Relaxed structures from a DFT study of the reaction H(g) + H* → H2(g) (abstraction by a radical) at a surface Ge atom on H-covered Ge(001)-2×1

They can include metastable forms and reference structures, such as a clean host or a free molecule. Learned potentials proposed many of the starting structures, and made any amorphous part.

A slab (Ge112H48), relaxed in r2SCAN+rVV10 with the first 64 atoms held:
160
Lattice="16.001 0 0 0 16.001 0 0 0 25" pbc="T T F"
H 2 0.829 6
H 6 0.829 6
H 10.001 0.829 6
H 14.001 0.829 6
H 2 3.171 6
H 6 3.171 6
H 10.001 3.171 6
H 14.001 3.171 6
H 2 4.829 6
H 6 4.829 6
H 10.001 4.829 6
H 14.001 4.829 6
H 2 7.171 6
H 6 7.171 6
H 10.001 7.171 6
H 14.001 7.171 6
H 2 8.83 6
H 6 8.83 6
H 10.001 8.83 6
H 14.001 8.83 6
H 2 11.172 6
H 6 11.172 6
H 10.001 11.172 6
H 14.001 11.172 6
H 2 12.83 6
H 6 12.83 6
H 10.001 12.83 6
H 14.001 12.83 6
H 2 15.172 6
H 6 15.172 6
H 10.001 15.172 6
H 14.001 15.172 6
Ge 2 2 7
Ge 6 2 7
Ge 10.001 2 7
Ge 14.001 2 7
Ge 2 6 7
Ge 6 6 7
Ge 10.001 6 7
Ge 14.001 6 7
Ge 2 10.001 7
Ge 6 10.001 7
Ge 10.001 10.001 7
Ge 14.001 10.001 7
Ge 2 14.001 7
Ge 6 14.001 7
Ge 10.001 14.001 7
Ge 14.001 14.001 7
Ge 0 2 8.414
Ge 4 2 8.414
Ge 8.001 2 8.414
Ge 12.001 2 8.414
Ge 0 6 8.414
Ge 4 6 8.414
Ge 8.001 6 8.414
Ge 12.001 6 8.414
Ge 0 10.001 8.414
Ge 4 10.001 8.414
Ge 8.001 10.001 8.414
Ge 12.001 10.001 8.414
Ge 0 14.001 8.414
Ge 4 14.001 8.414
Ge 8.001 14.001 8.414
Ge 12.001 14.001 8.414
Ge 4.032 0 9.822
Ge 7.969 0 9.822
Ge 12.032 0 9.822
Ge 15.97 0 9.822
Ge 4.031 4 9.822
Ge 7.969 4 9.822
Ge 12.032 4 9.822
Ge 15.969 4 9.822
Ge 4.032 8 9.822
Ge 7.969 8.001 9.822
Ge 12.032 8 9.822
Ge 15.97 8.001 9.822
Ge 4.031 12.001 9.822
Ge 7.969 12.001 9.822
Ge 12.032 12 9.822
Ge 15.969 12.001 9.822
Ge 2 0 11.149
Ge 10 0 11.149
Ge 2 4 11.149
Ge 10 4 11.149
Ge 2 8 11.149
Ge 10.001 8.001 11.149
Ge 2 12.001 11.149
Ge 10.001 12.001 11.149
Ge 6 0 11.32
Ge 14.001 0 11.32
Ge 6 4 11.32
Ge 14.001 4 11.32
Ge 6 8.001 11.32
Ge 14.001 8.001 11.32
Ge 6 12.001 11.32
Ge 14.001 12 11.32
Ge 2 2 12.512
Ge 10 2 12.512
Ge 1.999 6 12.512
Ge 10 6 12.512
Ge 2 10.001 12.512
Ge 10 10.001 12.512
Ge 2 14.001 12.512
Ge 10 14.001 12.512
Ge 6 2 12.782
Ge 14.001 2 12.782
Ge 6 6 12.782
Ge 14 6 12.783
Ge 6 10.001 12.782
Ge 14.001 10 12.783
Ge 6 14.001 12.782
Ge 14 14 12.782
Ge 0.118 2 14.072
Ge 3.882 2 14.072
Ge 8.118 2.001 14.072
Ge 11.882 2 14.072
Ge 0.118 6.001 14.072
Ge 3.882 6 14.072
Ge 8.118 6.001 14.072
Ge 11.882 6 14.072
Ge 0.118 10.001 14.072
Ge 3.882 10 14.072
Ge 8.118 10.001 14.072
Ge 11.882 10.001 14.072
Ge 0.118 14.001 14.072
Ge 3.882 14.001 14.072
Ge 8.118 14.001 14.072
Ge 11.882 14.001 14.072
Ge 0.752 0 15.333
Ge 3.248 0 15.333
Ge 8.752 0.001 15.333
Ge 11.248 0 15.333
Ge 0.752 4 15.332
Ge 3.247 4 15.333
Ge 8.753 4.001 15.333
Ge 11.248 4 15.333
Ge 0.752 8 15.333
Ge 3.248 8 15.333
Ge 8.752 8.001 15.333
Ge 11.248 8.001 15.333
Ge 0.752 12.001 15.333
Ge 3.248 12.001 15.333
Ge 8.752 12.001 15.333
Ge 11.248 12.001 15.333
H 0.217 0 16.775
H 3.783 0.001 16.775
H 8.217 0 16.775
H 11.782 0.001 16.775
H 0.216 4 16.775
H 3.782 4.001 16.775
H 8.217 4 16.775
H 11.783 4.001 16.775
H 0.217 8 16.775
H 3.783 8.001 16.775
H 8.217 8 16.775
H 11.783 8.001 16.775
H 0.217 12.001 16.775
H 3.784 12.002 16.775
H 8.216 12 16.775
H 11.782 12.002 16.776

A slab (Ge112H47, net moment 1 μB), relaxed in r2SCAN+rVV10 with the first 64 atoms held:
159
Lattice="16.001 0 0 0 16.001 0 0 0 25" pbc="T T F"
H 2 0.829 6
H 6 0.829 6
H 10.001 0.829 6
H 14.001 0.829 6
H 2 3.171 6
H 6 3.171 6
H 10.001 3.171 6
H 14.001 3.171 6
H 2 4.829 6
H 6 4.829 6
H 10.001 4.829 6
H 14.001 4.829 6
H 2 7.171 6
H 6 7.171 6
H 10.001 7.171 6
H 14.001 7.171 6
H 2 8.83 6
H 6 8.83 6
H 10.001 8.83 6
H 14.001 8.83 6
H 2 11.172 6
H 6 11.172 6
H 10.001 11.172 6
H 14.001 11.172 6
H 2 12.83 6
H 6 12.83 6
H 10.001 12.83 6
H 14.001 12.83 6
H 2 15.172 6
H 6 15.172 6
H 10.001 15.172 6
H 14.001 15.172 6
Ge 2 2 7
Ge 6 2 7
Ge 10.001 2 7
Ge 14.001 2 7
Ge 2 6 7
Ge 6 6 7
Ge 10.001 6 7
Ge 14.001 6 7
Ge 2 10.001 7
Ge 6 10.001 7
Ge 10.001 10.001 7
Ge 14.001 10.001 7
Ge 2 14.001 7
Ge 6 14.001 7
Ge 10.001 14.001 7
Ge 14.001 14.001 7
Ge 0 2 8.414
Ge 4 2 8.414
Ge 8.001 2 8.414
Ge 12.001 2 8.414
Ge 0 6 8.414
Ge 4 6 8.414
Ge 8.001 6 8.414
Ge 12.001 6 8.414
Ge 0 10.001 8.414
Ge 4 10.001 8.414
Ge 8.001 10.001 8.414
Ge 12.001 10.001 8.414
Ge 0 14.001 8.414
Ge 4 14.001 8.414
Ge 8.001 14.001 8.414
Ge 12.001 14.001 8.414
Ge 4.031 0 9.822
Ge 7.968 0 9.821
Ge 12.033 0 9.822
Ge 15.97 0 9.822
Ge 4.031 4 9.822
Ge 7.97 4.001 9.823
Ge 12.032 4.001 9.824
Ge 15.97 4 9.821
Ge 4.031 8 9.822
Ge 7.968 8.001 9.823
Ge 12.033 8 9.823
Ge 15.969 8.001 9.822
Ge 4.031 12.001 9.822
Ge 7.97 12 9.823
Ge 12.032 11.999 9.824
Ge 15.97 12.001 9.821
Ge 2 0 11.149
Ge 10.001 0 11.145
Ge 2 4 11.148
Ge 2 8 11.148
Ge 9.999 8.001 11.15
Ge 2 12.001 11.148
Ge 9.999 4.001 11.154
Ge 9.999 12.001 11.154
Ge 6 0 11.319
Ge 14.002 0 11.32
Ge 6 3.998 11.319
Ge 14.003 3.999 11.319
Ge 5.999 8.001 11.32
Ge 14.002 8.001 11.322
Ge 6 12.003 11.319
Ge 14.003 12.002 11.319
Ge 2 2 12.511
Ge 10.001 1.997 12.51
Ge 2 6 12.511
Ge 10.008 6.008 12.52
Ge 2.001 10.001 12.511
Ge 10.008 9.993 12.52
Ge 2 14.001 12.512
Ge 10.001 14.004 12.51
Ge 6 1.999 12.781
Ge 14.001 2 12.782
Ge 5.998 5.999 12.78
Ge 14.005 5.998 12.781
Ge 5.998 10.002 12.78
Ge 14.005 10.003 12.781
Ge 6 14.002 12.781
Ge 14.001 14.001 12.782
Ge 0.118 2 14.071
Ge 3.882 2 14.071
Ge 8.119 1.997 14.068
Ge 11.883 1.998 14.07
Ge 0.12 6 14.071
Ge 3.882 5.999 14.07
Ge 8.109 6.007 14.078
Ge 11.893 5.998 14.078
Ge 0.12 10.001 14.071
Ge 3.882 10.002 14.07
Ge 8.109 9.995 14.077
Ge 11.893 10.003 14.078
Ge 0.118 14.001 14.071
Ge 3.883 14.001 14.071
Ge 8.119 14.004 14.068
Ge 11.883 14.002 14.07
Ge 0.753 0 15.332
Ge 3.248 0 15.332
Ge 8.753 0 15.333
Ge 11.248 0 15.333
Ge 0.753 4 15.332
Ge 3.248 4 15.332
Ge 8.752 3.999 15.324
Ge 11.247 3.997 15.331
Ge 0.754 8.001 15.331
Ge 3.25 8.001 15.33
Ge 11.26 8 15.336
Ge 0.754 12.001 15.332
Ge 3.249 12.001 15.332
Ge 8.751 12.003 15.324
Ge 11.246 12.004 15.331
Ge 8.745 8.001 15.367
H 0.217 0 16.774
H 3.784 0.001 16.774
H 8.216 0 16.774
H 11.784 0 16.774
H 0.217 4 16.774
H 3.785 4.001 16.774
H 8.217 3.995 16.766
H 11.779 3.994 16.775
H 0.219 8 16.773
H 3.787 8.001 16.772
H 11.813 8.001 16.772
H 0.218 12 16.774
H 3.785 12.001 16.774
H 8.215 12.006 16.765
H 11.777 12.008 16.775
